Relaxed surfaces of Na3Mo3CaCuO12 (Ia-3)

Miller indices refer to the conventional cell with roughly a = 13.1 Å. A slab's termination, or an adsorbate's site, needn't be the most stable one. Unless it was free, the lattice is the bulk crystal's, which may come from another functional.

A (100) slab (8 Ca, 8 Cu, 24 Mo, 24 Na and 96 O atoms), relaxed in r2SCAN with the first 68 atoms held:
160
Lattice="13.0198 0 0 0 13.0198 0 0 0 28.746" pbc="T T F"
Na 0 3.255 11.908
Na 6.51 9.765 11.908
Mo 6.51 3.255 11.998
Mo 0 9.765 11.998
O 0.603 0.748 12.357
O 12.417 5.762 12.357
O 5.907 7.258 12.357
O 7.113 12.272 12.357
O 9.286 1.231 12.849
O 3.733 5.279 12.849
O 10.243 7.74 12.849
O 2.777 11.789 12.849
O 5.279 2.563 13.063
O 7.74 3.947 13.063
O 1.231 9.073 13.063
O 11.789 10.457 13.063
Mo 1.711 0 13.541
Na 4.888 0 13.541
Mo 8.221 0 13.541
Na 11.398 0 13.541
Cu 3.255 3.255 13.541
Cu 9.765 3.255 13.541
Na 1.622 6.51 13.541
Mo 4.799 6.51 13.541
Na 8.132 6.51 13.541
Mo 11.309 6.51 13.541
Cu 3.255 9.765 13.541
Cu 9.765 9.765 13.541
O 11.789 2.563 14.02
O 1.231 3.947 14.02
O 7.74 9.073 14.02
O 5.279 10.457 14.02
O 2.777 1.231 14.234
O 10.243 5.279 14.234
O 3.733 7.74 14.234
O 9.286 11.789 14.234
O 7.113 0.748 14.726
O 5.907 5.762 14.726
O 12.417 7.258 14.726
O 0.603 12.272 14.726
Mo 0 3.255 15.085
Mo 6.51 9.765 15.085
Na 6.51 3.255 15.175
Na 0 9.765 15.175
O 9.073 2.777 15.566
O 3.947 3.733 15.566
O 10.457 9.286 15.566
O 2.563 10.243 15.566
O 10.949 0.603 16.049
O 2.07 5.907 16.049
O 8.58 7.113 16.049
O 4.44 12.417 16.049
O 0.748 2.07 16.193
O 12.272 4.44 16.193
O 5.762 8.58 16.193
O 7.258 10.949 16.193
Ca 0 0 16.796
Ca 6.51 0 16.796
Na 3.255 1.622 16.796
Mo 9.765 1.711 16.796
Mo 3.255 4.799 16.796
Na 9.765 4.888 16.796
Ca 0 6.51 16.796
Ca 6.51 6.51 16.796
Na 3.255 8.132 16.796
Mo 9.765 8.221 16.796
Mo 3.255 11.309 16.796
Na 9.765 11.398 16.796
O 1.169 2.419 7.819
O 11.851 4.091 7.819
O 5.341 8.929 7.819
O 7.678 10.601 7.819
Mo 0 3.255 8.768
Na 6.51 3.255 8.806
Na 0 9.765 8.806
Mo 6.51 9.765 8.768
O 4.864 1.696 8.978
O 8.156 4.814 8.978
O 1.646 8.206 8.978
O 11.374 11.324 8.978
O 2.359 0.132 9.567
O 10.66 6.378 9.567
O 4.15 6.642 9.567
O 8.869 12.888 9.567
O 12.209 2.056 9.881
O 0.811 4.454 9.881
O 7.321 8.566 9.881
O 5.699 10.964 9.881
Ca 0.123 0.04 10.167
Mo 3.613 1.247 10.156
Mo 9.406 5.263 10.156
Ca 6.386 6.55 10.167
Ca 12.896 6.47 10.167
Mo 2.896 7.757 10.156
Mo 10.123 11.773 10.156
Ca 6.633 12.98 10.167
Na 9.895 1.779 10.625
Na 3.125 4.731 10.625
Na 9.635 8.289 10.625
Na 3.385 11.241 10.625
O 7.248 2.071 10.883
O 5.772 4.438 10.883
O 12.282 8.581 10.883
O 0.738 10.948 10.883
O 2.914 2.575 11.075
O 10.106 3.935 11.075
O 3.596 9.085 11.075
O 9.423 10.445 11.075
O 4.565 0.259 11.271
O 8.454 6.251 11.271
O 1.944 6.769 11.271
O 11.075 12.761 11.271
O 5.702 2.085 17.374
O 7.317 4.425 17.374
O 0.807 8.595 17.374
O 12.212 10.935 17.374
O 8.604 0.585 17.559
O 4.416 5.924 17.559
O 10.926 7.095 17.559
O 2.094 12.434 17.559
O 10.512 2.813 17.961
O 2.508 3.696 17.961
O 9.018 9.323 17.961
O 4.002 10.206 17.961
Na 0 3.255 18.327
Na 6.51 9.765 18.327
Mo 6.51 3.255 18.469
Mo 0 9.765 18.469
O 12.437 0.663 18.924
O 0.583 5.847 18.924
O 7.093 7.172 18.924
O 5.927 12.357 18.924
O 7.706 2.497 19.505
O 5.314 4.012 19.505
O 11.824 9.007 19.505
O 1.196 10.522 19.505
O 3.73 1.225 19.895
O 9.29 5.285 19.895
O 2.78 7.735 19.895
O 10.24 11.795 19.895
Cu 3.429 3.14 20.001
Cu 9.591 3.37 20.001
Cu 3.081 9.65 20.001
Cu 9.939 9.88 20.001
Na 8.044 0.345 20.187
Na 4.976 6.165 20.187
Na 11.486 6.855 20.187
Na 1.534 12.675 20.187
Mo 11.297 0.215 20.252
Mo 1.723 6.295 20.252
Mo 8.233 6.725 20.252
Mo 4.787 12.805 20.252
O 10.221 1.606 20.587
O 2.798 4.904 20.587
O 9.308 8.116 20.587
O 3.712 11.413 20.587
O 5.846 0.117 21.563
O 7.174 6.393 21.563
O 0.664 6.627 21.563
O 12.356 12.903 21.563

A (110) slab (8 Ca, 8 Cu, 24 Mo, 24 Na and 96 O atoms), relaxed in r2SCAN with the first 102 atoms held:
160
Lattice="11.2755 0 0 -3.7585 10.6306 0 0 0 35.331" pbc="T T F"
O 4.592 6.233 12.006
O 5.542 3.316 12.113
O 8.629 4.407 12.133
O 7.482 7.255 12.12
O 1.975 7.492 12.215
Na 10.333 0.667 12.333
O 0.035 3.114 12.271
Mo 2.867 5.946 12.27
Na 2.816 9.969 12.325
Mo -0.891 4.617 12.388
O 5.145 9.169 12.948
O 7.932 1.448 13.068
O 2.925 2.504 13.099
O -1.112 8.02 13.171
Mo 4.65 2.589 13.48
Na 6.574 5.311 13.48
Mo 8.408 7.905 13.48
Na -0.943 10.626 13.48
O -3.343 9.598 13.788
O 5.145 0.935 13.86
O 2.48 5.304 13.891
O -0.587 5.249 14.011
Na 0.943 3.32 14.634
Na 0.943 7.306 14.626
Mo 4.65 8.671 14.571
O 10.164 1.702 14.744
Mo 8.408 2.027 14.689
O 2.925 9.044 14.688
O 5.037 3.672 14.846
O 8.104 6.815 14.839
O 5.037 6.947 14.826
O 8.104 3.75 14.953
O 0.035 9.456 15.63
O 1.975 1.139 15.679
Ca 0 0 15.781
Cu 5.638 0 15.781
Cu -1.879 5.315 15.781
Ca 3.758 5.315 15.781
O 7.482 1.175 15.932
O 5.542 9.492 15.883
O -0.587 6.881 16.609
O 2.48 3.684 16.736
O -0.587 3.816 16.723
O 2.48 6.958 16.716
O -2.647 8.929 16.819
O 4.592 1.587 16.874
Na 6.574 3.324 16.936
Na 6.574 7.311 16.928
Mo -0.891 8.603 16.873
Mo 2.867 1.959 16.991
O 8.104 5.381 17.551
O 5.037 5.327 17.672
O 2.372 9.696 17.702
O 10.86 1.033 17.774
Na 8.46 0.005 18.083
Mo -0.891 2.726 18.083
Na 0.943 5.32 18.083
Mo 2.867 8.041 18.083
O 8.629 2.61 18.392
O 4.592 8.126 18.463
O -0.415 9.182 18.494
O 2.372 1.461 18.615
Na 4.701 0.662 19.238
Mo 8.408 6.014 19.174
Na -2.816 9.964 19.229
O 5.542 3.139 19.347
Mo 4.65 4.685 19.293
O 7.482 7.516 19.291
O 0.035 3.376 19.442
O -1.112 6.224 19.429
O 1.975 7.315 19.449
O 2.925 4.398 19.557
O 6.131 10.104 20.233
O 7.102 0.416 20.282
Cu 1.879 2.658 20.384
Ca 7.517 2.658 20.384
Ca 0 7.973 20.384
Cu 5.638 7.973 20.384
O 7.932 4.9 20.486
O 5.145 5.842 20.535
O 0.834 0.918 21.212
O 3.724 1.939 21.326
O -1.975 8.631 21.32
O 1.112 9.722 21.34
O 9.492 2.177 21.422
Mo 10.384 0.63 21.476
Na -0.943 4.653 21.531
Na 2.816 5.982 21.539
O 3.793 8.43 21.478
Mo 2.867 9.932 21.594
O 1.386 3.854 22.154
O 0.415 6.764 22.275
O 6.683 7.82 22.305
O 6.405 2.705 22.377
Mo 4.65 2.589 22.686
Na 6.574 5.311 22.686
Mo 8.408 7.905 22.686
Na -0.943 10.626 22.686
O 4.174 4.283 22.995
O 8.903 6.25 23.067
O 6.238 10.619 23.097
O 3.171 10.565 23.218
O 9.326 1.741 7.443
O 3.621 8.688 7.545
Na 1.815 1.644 8.116
Na 5.281 10.152 8.218
O -3.201 10.464 8.311
O 3.845 0.188 8.417
O 0.175 3.198 8.763
Mo 9.765 2.612 8.867
O 3.826 6.206 9.001
Mo 3.118 7.829 8.969
O 1.336 7.574 9.119
Na 1.018 5.275 9.237
O 8.592 3.909 9.253
O 5.96 1.626 9.767
O -1.963 8.245 9.833
Mo -3.15 9.592 9.828
Mo 4.338 0.915 9.895
O 6.482 8.94 10.015
O 3.146 2.255 10.106
Na 4.412 4.316 10.105
O 9.464 1.504 10.247
Na 8.516 6.099 10.218
O 3.677 8.803 10.354
Ca 0.048 8.083 10.948
O 1.022 0.1 11.122
Ca 7.557 2.618 11.083
O 2.308 4.77 11.077
O -0.444 5.773 11.106
O 0.557 10.341 11.236
Cu 5.416 7.923 11.305
Cu 1.71 2.686 11.362
Na 8.262 1.836 23.559
Na 4.717 8.37 23.566
Mo 0.88 3.372 23.802
Mo 0.984 7.334 23.895
O 4.242 1.483 23.98
O -0.824 3.867 23.961
O 2.732 6.965 24.032
O 0.985 1.603 24.107
O -2.498 8.973 24.097
O 0.656 9.08 24.088
O 5.72 6.533 24.497
Cu 1.56 10.49 24.923
O 1.875 4.171 25
Ca 7.407 10.497 25.006
Cu 9.109 4.592 25.155
Ca 3.923 5.136 25.173
O 0.091 6.559 25.162
O 8.356 2.749 25.589
O 5.604 3.704 25.576
Na -1.649 7.679 25.928
O 8.121 5.963 26.081
Mo 6.536 6.821 26.054
O 6.215 0.875 26.174
O 6.861 8.589 26.187
Mo 6.735 2.574 26.394
O 5.346 6.277 27.179
O 6.858 2.933 28.054
